Relaxed structures: amorphous SiO2/HfO2 with an oxide layer of 75% Ag and 25% Ac

Each slab has the added oxide between SiO2 below and HfO2 above. Learned potentials melted, quenched and relaxed it. DFT then relaxed only its middle, for up to 12 steps.

A slab (Ac2Ag6Hf24O102Si24), relaxed in r2SCAN:
158
Lattice="10.5 0 0 0 10.5 0 0 0 29" pbc="T T F"
O 5.563 3.87 5.372
O 8.309 4.967 5.387
O 2.836 3.386 5.607
O 0.028 6.51 5.646
O 0.514 9.245 5.762
O 0.252 3.848 5.87
O 1.137 1.319 6.064
Si 7.028 4.199 6.074
Si 9.777 5.136 6.108
Si 4.324 3.213 6.249
O 6.629 0.207 6.267
O 9.182 0.542 6.286
O 7.637 2.713 6.282
Si 1.472 2.885 6.343
O 4.456 1.588 6.377
O 4.326 9.26 6.426
Si 0.607 7.782 6.476
Si 0.201 0.11 6.597
Si 5.103 0.162 6.819
Si 7.81 1.194 6.782
O 2.194 7.564 6.794
O 6.644 5.121 7.369
Si 3.623 8.075 7.365
O 4.559 6.758 7.578
O 4.365 4.037 7.671
O 9.522 5.233 7.696
O 10.154 7.907 7.799
O 1.792 2.909 7.935
Si 5.218 5.362 8.137
O 0.399 10.289 8.219
O 5.194 0.178 8.426
O 7.838 1.337 8.384
O 3.38 8.829 8.79
Si 10.381 8.952 9.032
Si 9.355 4.771 9.222
Si 1.619 3.496 9.413
O 8.012 3.857 9.369
Si 4.669 9.547 9.508
Si 7.62 2.308 9.673
O 0.055 3.776 9.664
O 2.444 4.896 9.695
O 5.446 5.532 9.7
O 9.04 9.244 9.803
O 6.032 2.153 10.09
O 0.854 8.105 10.06
O 5.552 8.258 10.06
O 9.444 6.077 10.179
O 2.122 2.457 10.553
Si 5.266 6.784 10.707
O 4.546 10.461 10.853
Si 0.01 7.048 10.957
O 8.41 1.997 11.104
Si 2.574 5.562 11.185
O 3.723 6.705 11.239
Si 5.281 1.348 11.28
O 1.143 6.114 11.65
Ag 8.138 9.588 11.691
O 6.31 6.468 11.889
Si 2.705 2.753 12.047
O 4.219 2.203 12.099
O 9.785 7.751 12.22
O 2.866 4.378 12.263
O 6.441 1.079 12.418
O 6.861 3.784 12.363
Si 7.58 2.311 12.499
Si 6.893 5.325 12.909
O 1.85 2.154 13.247
O 8.46 5.68 13.162
Si 9.147 7.121 13.578
Ag 5.972 9.124 13.626
O 8.319 2.227 13.917
O 8.101 8.244 14.1
O 6.11 5.52 14.28
O 10.321 6.6 14.588
Ag 2.618 0.549 14.76
Ac 0.393 3.439 14.77
O 6.687 0.195 15.307
O 0.423 1.047 15.357
Ag 4.122 3.183 15.376
Ag 3.849 7.976 15.775
Hf 7.509 2.095 15.893
O 5.954 7.837 15.903
O 6.158 3.582 16.028
O 9.805 9.138 16.049
O 2.266 3.762 16.215
Hf 6.622 5.877 16.172
Ag 4.902 0.122 16.322
O 8.981 3.38 16.255
Hf 7.674 9.025 16.251
O 1.829 8.066 16.394
Si 10.21 0.174 16.473
Hf 10.436 7.173 16.505
O 8.34 7.017 16.553
O 8.707 0.666 16.901
O 5.038 5.639 17.433
O 0.285 5.424 17.604
O 0.616 0.089 17.829
O 3.527 10.242 17.791
O 7.499 4.869 17.865
O 6.77 2.006 17.999
O 0.426 2.765 18.034
O 7.172 9.348 18.124
Hf 2.212 3.58 18.243
Hf 5.771 3.833 18.242
Hf 1.928 8.967 18.237
O 4.09 2.658 18.323
Hf 9.232 3.937 18.29
O 0.145 7.929 18.48
O 2.629 7.41 19.225
Hf 7.532 0.52 19.253
O 8.94 2.263 19.436
Hf 3.781 0.918 19.452
Hf 0.228 1.256 19.515
Hf 0.672 6.286 19.526
Ac 4.999 7.1 19.476
O 2.121 2.108 19.68
O 2.116 4.886 19.771
O 5.622 0.009 19.922
O 5.599 4.794 19.946
O 9.552 5.085 19.909
O 9.294 10.279 19.94
O 2.208 10.13 19.957
O 0.472 0.954 21.576
O 3.977 0.952 21.575
O 7.475 0.956 21.576
O 0.481 6.204 21.589
O 3.98 6.204 21.589
O 7.482 6.209 21.596
O 0.476 3.678 21.781
O 3.979 3.677 21.778
O 7.478 3.681 21.784
O 0.48 8.925 21.773
O 3.978 8.922 21.774
O 7.479 8.927 21.782
Hf 2.228 4.793 22.07
Hf 5.728 4.795 22.075
Hf 9.229 4.795 22.077
Hf 2.229 10.041 22.056
Hf 5.728 10.04 22.06
Hf 9.23 10.043 22.058
Hf 0.475 2.203 23.164
Hf 3.976 2.203 23.163
Hf 7.475 2.203 23.165
Hf 0.482 7.458 23.171
Hf 3.979 7.456 23.172
Hf 7.481 7.46 23.178
O 2.227 0.909 23.527
O 5.725 0.908 23.532
O 9.224 0.908 23.533
O 2.232 6.161 23.544
O 5.729 6.161 23.55
O 5.725 3.35 23.597
O 9.226 3.349 23.599
O 2.226 3.35 23.593
O 9.236 6.162 23.553
O 2.23 8.606 23.592
O 5.727 8.604 23.593
O 9.233 8.605 23.591

A slab (Ac2Ag6Hf24O102Si24), relaxed in r2SCAN:
158
Lattice="10.5 0 0 0 10.5 0 0 0 29" pbc="T T F"
O 8.124 0.929 5.292
O 7.974 6.078 5.436
O 9.106 3.44 5.492
O 7.489 8.835 5.509
O 5.513 0.102 5.605
O 0.269 1.223 5.564
Si 9.298 1.867 5.93
Si 7.098 10.354 5.953
O 2.879 0.58 6.104
O 4.642 2.486 6.196
Si 8.251 4.642 6.214
O 5.643 7.14 6.229
Si 7.268 7.373 6.189
O 6.774 4.021 6.414
O 1.047 9.253 6.368
Si 1.318 0.357 6.484
Si 4.408 0.924 6.488
O 4.247 4.987 6.451
O 2.831 7.26 6.548
Si 5.257 3.793 6.883
Si 4.265 6.544 6.871
Si 1.547 7.996 7.275
O 9.171 1.807 7.55
O 7.22 0.104 7.565
O 9.016 5.047 7.603
O 0.276 7.023 7.557
O 8.074 7.434 7.622
O 1.049 0.831 8.021
O 4.71 0.629 8.078
Si 9.333 6.546 8.177
O 5.75 8.758 8.382
O 5.366 3.629 8.495
O 4.401 6.579 8.493
Si 6.03 10.327 8.619
Si 10.263 1.562 8.702
O 2.059 8.61 8.682
O 2.837 3.448 9.055
O 0.273 2.934 9.379
Si 5.105 7.695 9.402
Si 4.316 3.698 9.688
O 9.433 6.556 9.814
O 9.611 0.686 9.914
O 6.275 0.066 10.178
Si 1.671 3.068 10.178
Si 2.418 8.371 10.224
O 2.043 6.798 10.412
O 6.227 7.034 10.356
O 4.056 8.448 10.373
O 4.067 5.03 10.608
O 5.07 2.681 10.718
O 9.491 8.844 10.994
O 2.169 1.88 11.079
O 1.514 4.387 11.158
Si 2.621 5.548 11.187
O 1.748 9.33 11.25
Si 9.501 7.271 11.286
Si 9.467 10.422 11.328
Si 6.447 10.347 11.765
Si 6.521 7.264 11.92
O 7.987 0.193 12.049
O 8.095 6.955 12.126
Si 5.475 2.578 12.251
O 6.16 8.828 12.303
O 0.121 6.753 12.363
O 10.412 0.381 12.538
O 5.382 0.908 12.508
O 7.002 2.864 12.716
O 3.06 5.931 12.726
Ac 2.607 0.369 12.821
O 5.726 6.193 12.857
O 4.554 3.684 13.064
Ag 9.612 5.046 13.333
Si 4.435 5.32 13.348
O 2.618 8.642 13.907
Hf 1.218 7.41 14.198
Si 7.428 2.849 14.299
O 10.201 8.736 14.322
Ag 1.142 3.351 14.519
Hf 9.927 0.311 14.567
O 1.058 1.311 14.62
O 7.926 4.395 14.554
O 8.431 1.676 14.673
O 1.481 5.375 14.786
O 4.406 5.511 14.961
Ag 8.601 7.698 15.051
O 3.818 0.909 15.347
O 6.105 2.956 15.281
Ag 3.851 8.915 15.683
Hf 6.458 5.094 15.932
O 6.958 7.033 16.112
Ag 9.813 4.942 16.209
O 1.687 7.343 16.285
Hf 4.478 2.342 16.41
Hf 2.687 5.467 16.445
O 10.214 10.289 16.523
O 2.785 3.421 16.622
Ag 2.063 0.556 16.725
O 4.973 4.545 17.209
O 7.78 4.578 17.275
O 5.134 8.671 17.382
O 1.038 5.117 17.715
O 7.724 10.019 17.728
Hf 7.117 8.116 17.873
O 5.258 1.533 18.027
Hf 9.696 0.432 18.301
O 0.749 1.752 18.357
O 3.404 6.479 18.391
O 8.716 6.982 18.473
Ac 0.832 7.535 18.74
O 8.306 1.753 18.825
Hf 6.705 0.714 19.026
Hf 1.055 3.56 18.951
O 6.059 6.604 19.016
Hf 4.637 4.962 19.138
Hf 8.008 5.206 19.144
Hf 4.419 8.151 19.108
O 9.95 9.412 19.514
O 2.903 3.968 19.616
O 9.75 4.243 19.601
O 2.73 8.977 19.565
O 6.196 9.24 19.625
O 6.345 4.068 19.666
O 1.017 0.219 21.267
O 4.517 0.226 21.264
O 8.017 0.226 21.266
O 1.021 5.469 21.271
O 4.518 5.477 21.268
O 8.017 5.479 21.271
O 1.019 2.943 21.461
O 4.518 2.951 21.464
O 8.021 2.952 21.459
O 1.018 8.193 21.452
O 4.519 8.2 21.466
O 8.017 8.2 21.464
Hf 6.269 4.069 21.749
Hf 2.767 9.313 21.745
Hf 9.769 9.315 21.747
Hf 2.768 4.064 21.754
Hf 9.771 4.067 21.753
Hf 6.267 9.317 21.751
Hf 4.517 1.478 22.85
Hf 8.018 1.482 22.848
Hf 1.017 1.476 22.852
Hf 1.018 6.73 22.85
Hf 4.517 6.728 22.855
Hf 8.017 6.732 22.855
O 2.766 0.183 23.217
O 6.265 0.188 23.221
O 9.767 0.185 23.219
O 2.77 5.436 23.225
O 6.266 5.438 23.223
O 9.768 5.438 23.224
O 2.766 2.625 23.282
O 6.27 2.629 23.274
O 9.768 2.628 23.279
O 2.763 7.878 23.276
O 6.268 7.88 23.283
O 9.771 7.88 23.275

A slab (Ac2Ag6Hf24O102Si24), relaxed in r2SCAN:
158
Lattice="10.5 0 0 0 10.5 0 0 0 29" pbc="T T F"
O 7.371 4.934 5.403
O 4.651 5.591 5.375
O 9.384 2.866 5.645
O 2.756 3.813 5.611
O 6.246 7.569 5.59
O 1.428 1.684 5.65
O 9.777 0.232 5.914
Si 6.162 5.963 5.892
O 4.251 1.66 6.077
Si 10.389 1.69 6.218
Si 8.045 3.649 6.231
Si 3.29 5.213 6.194
O 2.093 6.323 6.206
O 6.211 10.37 6.216
Si 2.782 2.344 6.299
O 6.855 2.518 6.255
O 8.3 8.687 6.363
Si 6.706 8.83 6.536
O 0.492 8.458 6.553
Si 5.757 1.38 6.69
Si 9.676 9.382 6.798
Si 1.117 7.121 7.244
O 6.214 5.723 7.497
O 8.59 4.231 7.671
O 3.717 4.89 7.724
O 10.267 6.33 7.73
O 10.495 1.789 7.85
O 2.528 2.356 7.918
O 6.161 8.542 8.033
O 5.701 1.542 8.303
O 9.468 9.701 8.369
O 0.676 4.146 8.535
Si 9.78 4.975 8.496
Si 5.046 5.304 8.529
O 2.06 7.514 8.516
Si 1.121 2.605 8.692
O 5.777 4.063 9.218
Si 5.876 2.51 9.572
O 4.315 6.215 9.601
Si 5.598 8.578 9.576
Si 3.035 7.167 9.734
O 3.936 8.564 9.873
Si 9.692 9.318 9.96
O 9.817 5.569 10.05
O 1.05 2.222 10.249
O 7.333 2.221 10.201
O 6.361 7.319 10.281
O 0.222 8.105 10.27
O 5.942 9.942 10.397
O 8.367 8.734 10.626
O 4.724 2.283 10.697
O 10.181 0.128 10.771
O 2.022 6.444 10.778
Si 0.372 6.584 10.861
Ag 3.344 0.282 11.074
Si 0.083 1.561 11.409
Si 7.461 7.65 11.43
Si 7.623 2.077 11.8
O 9.238 2.376 11.871
Si 6.224 9.994 12.03
O 8.125 6.382 12.121
Si 4.801 3.106 12.176
O 4.421 4.631 12.195
O 7.44 0.531 12.255
O 0.154 6.365 12.453
O 6.682 8.53 12.544
O 6.424 2.893 12.557
O 1.064 1.483 12.668
O 4.88 10.297 12.819
O 3.625 2.242 12.906
Ag 4.795 6.247 13.448
Si 9.26 6.584 13.354
Si 2.311 1.699 13.719
Ag 2.271 5.14 13.81
O 9.088 8.065 13.912
O 2.635 0.229 14.281
Ag 9.043 10.337 14.354
O 9.092 5.502 14.515
O 1.965 2.812 14.84
Hf 4.589 9.95 14.838
O 4.753 7.74 14.906
O 8.319 1.726 15.202
O 4.833 1.623 15.534
Ag 1.011 9.825 15.49
O 6.404 9.954 15.657
O 3.324 5.159 15.833
Ac 9.369 3.682 16.148
Ac 7.668 7.748 16.062
Hf 3.582 2.983 16.267
O 3.417 9.232 16.292
O 9.785 9.126 16.49
Hf 6.887 1.302 16.562
Hf 3.799 6.973 16.651
O 7.112 3.358 16.86
O 5.534 6.415 17.241
O 2.719 1.689 17.485
O 8.31 5.696 17.63
O 4.551 3.77 17.834
O 8.245 0.734 17.86
O 1.651 6.303 17.87
Hf 3.458 10.206 18.062
O 5.225 0.845 18.188
Hf 6.413 4.753 18.203
O 0.386 3.122 18.312
O 1.385 10.141 18.301
O 8.007 8.426 18.404
Hf 9.6 9.764 18.354
O 3.487 8.24 18.575
Hf 1.462 4.697 19.185
Hf 1.38 1.545 19.3
Hf 4.609 2.364 19.429
Ag 8.622 2.678 19.409
Hf 8.624 6.797 19.38
Hf 1.789 7.596 19.445
O 10.33 8.144 19.43
O 6.374 3.217 19.555
O 2.705 3.179 19.691
O 3.22 0.628 19.919
O 10.175 0.648 19.894
O 10.278 5.565 19.897
O 6.892 5.86 19.854
O 2.866 5.909 19.979
O 1.423 1.841 21.548
O 4.917 1.84 21.542
O 8.426 1.843 21.54
O 1.423 7.09 21.544
O 4.921 7.091 21.544
O 8.424 7.094 21.542
O 1.421 4.568 21.738
O 4.918 4.569 21.733
O 8.42 4.571 21.735
O 1.424 9.816 21.736
O 4.92 9.819 21.74
O 8.423 9.823 21.736
Hf 3.171 0.437 22.033
Hf 6.671 0.436 22.027
Hf 10.174 0.439 22.029
Hf 3.17 5.689 22.029
Hf 6.67 5.688 22.027
Hf 10.17 5.688 22.028
Hf 1.421 3.103 23.13
Hf 4.919 3.102 23.123
Hf 8.421 3.101 23.123
Hf 1.421 8.352 23.127
Hf 4.921 8.352 23.128
Hf 8.422 8.355 23.124
O 3.172 1.814 23.502
O 6.672 1.813 23.493
O 10.171 1.813 23.499
O 6.668 4.252 23.549
O 3.171 7.063 23.5
O 6.672 7.063 23.496
O 10.172 7.065 23.496
O 3.171 4.255 23.555
O 10.168 4.254 23.553
O 3.17 9.504 23.56
O 6.671 9.504 23.553
O 10.172 9.506 23.554

A slab (Ac2Ag6Hf24O102Si24), relaxed in r2SCAN:
158
Lattice="10.5 0 0 0 10.5 0 0 0 29" pbc="T T F"
O 0.847 8.879 5.232
O 0.932 1.259 5.448
O 0.265 6.257 5.559
O 2.784 7.264 5.574
Si 1.23 7.497 6.002
Si 0.783 10.255 6.083
O 1.045 3.868 6.153
O 8.918 4.305 6.221
O 5.348 8.243 6.184
O 4.71 5.647 6.312
Si 4.135 7.156 6.431
Si 10.377 4.962 6.466
Si 1.398 2.364 6.577
O 9.794 10.191 6.68
O 8.168 1.87 6.803
O 2.973 2.084 6.878
O 4.761 0.127 6.969
O 6.418 3.913 6.999
O 2.071 10.156 7.102
Si 7.937 3.423 7.176
O 7.31 9.97 7.184
Si 5.804 9.42 7.253
Si 8.584 0.428 7.427
Si 3.33 0.616 7.508
Si 5.347 4.935 7.628
O 1.03 7.616 7.632
O 0.608 2.029 7.958
O 10.328 5.417 8.028
O 3.703 7.353 7.99
O 4.253 4.157 8.537
O 5.888 6.121 8.65
O 8.192 3.64 8.75
Si 0.256 6.779 8.797
O 5.713 8.797 8.756
O 9.165 0.664 8.948
Si 4.938 7.411 9.047
O 3.46 0.611 9.115
O 9.509 7.675 9.186
Si 0.036 1.378 9.322
Si 4.884 3.932 10.084
O 0.991 6.321 10.185
O 0.881 0.338 10.251
O 10.25 2.644 10.29
Si 8.028 4.117 10.32
O 6.414 4.387 10.346
Si 3.453 1.549 10.401
O 2.326 2.712 10.377
O 4.855 2.344 10.494
O 4.342 7.356 10.547
Ag 8.357 8.49 10.623
O 9.063 5.296 10.799
O 3.942 4.78 11.067
Si 0.993 2.934 11.288
Si 0.055 5.727 11.378
O 3.091 0.54 11.63
Ag 7.439 0.986 11.569
O 8.081 3.107 11.664
Si 4.093 6.231 11.739
Si 1.439 0.305 11.813
Ag 4.576 9.325 11.825
O 0.823 4.376 11.854
O 7.016 9.408 11.96
O 1.029 1.793 12.453
O 5.456 6.298 12.556
O 2.812 6.574 12.593
O 1.033 9.607 12.702
O 0.208 6.535 12.797
Si 7.972 3.533 13.306
O 7.615 5.121 13.366
Si 6.852 9.292 13.586
Si 1.636 6.208 13.688
Si 6.464 6.178 13.805
O 5.405 9.914 13.947
O 6.886 2.545 14.001
O 7.007 7.708 14.025
O 9.276 3.129 14.15
O 8.018 10.105 14.349
O 1.772 4.79 14.38
Ac 10.353 9.082 14.707
O 1.712 7.391 14.779
O 10.116 0.862 15.149
Ag 4.808 3.472 15.068
O 5.673 5.675 15.12
O 3.532 1.649 15.239
Hf 8.239 1.528 15.321
Ac 1.237 2.623 15.326
Hf 4.506 -0.001 15.705
O 4.34 8.341 15.886
O 6.393 0.784 16.323
O 7.93 6.659 16.325
O 1.873 9.759 16.254
Ag 8.484 4.621 16.644
Hf 5.794 7.06 16.689
Hf 2.431 7.755 16.672
O 8.86 2.504 16.977
O 0.379 7.034 17.122
O 3.754 6.393 17.412
O 9.784 9.563 17.461
Hf 8.977 7.721 17.647
O 6.912 8.623 17.616
O 4.436 10.146 17.679
O 1.188 1.916 17.776
Hf 1.031 10.355 18.119
Hf 6.446 10.475 18.235
O 6.085 5.897 18.273
Ag 0.438 5.297 18.408
O 2.126 8.593 18.558
Hf 9.217 2.257 19.044
O 7.849 0.918 19.111
O 2.846 4.076 19.117
O 8.159 3.917 19.292
Hf 4.17 5.575 19.278
O 8.599 6.978 19.361
O 2.53 0.485 19.547
Hf 3.777 9.4 19.504
Hf 1.917 2.429 19.675
O 0.037 0.812 19.804
O 0.231 3.649 19.849
Hf 7.331 5.486 19.83
O 5.312 0.172 19.921
O 4.701 7.526 19.911
O 5.475 4.294 20.009
O 3.77 2.249 21.546
O 9.017 2.247 21.543
O 3.765 5.74 21.548
O 3.768 9.239 21.55
O 9.017 9.238 21.548
O 9.014 5.74 21.55
O 1.043 2.243 21.743
O 6.294 2.242 21.738
O 6.291 5.741 21.745
O 1.042 9.24 21.746
O 6.292 9.241 21.743
O 1.04 5.742 21.752
Hf 5.18 0.492 22.032
Hf 10.431 0.492 22.03
Hf 5.177 3.991 22.031
Hf 10.427 3.991 22.035
Hf 5.177 7.489 22.032
Hf 10.428 7.491 22.038
Hf 2.515 2.242 23.13
Hf 7.764 2.242 23.127
Hf 2.514 5.74 23.135
Hf 7.762 5.74 23.133
Hf 2.513 9.24 23.134
Hf 7.763 9.24 23.131
O 3.808 0.494 23.502
O 9.056 0.494 23.497
O 3.806 3.991 23.505
O 9.056 3.99 23.507
O 3.805 7.49 23.503
O 9.055 7.491 23.508
O 1.367 0.492 23.556
O 6.617 0.493 23.556
O 1.365 3.99 23.562
O 6.615 3.99 23.556
O 1.365 7.493 23.566
O 6.614 7.492 23.559
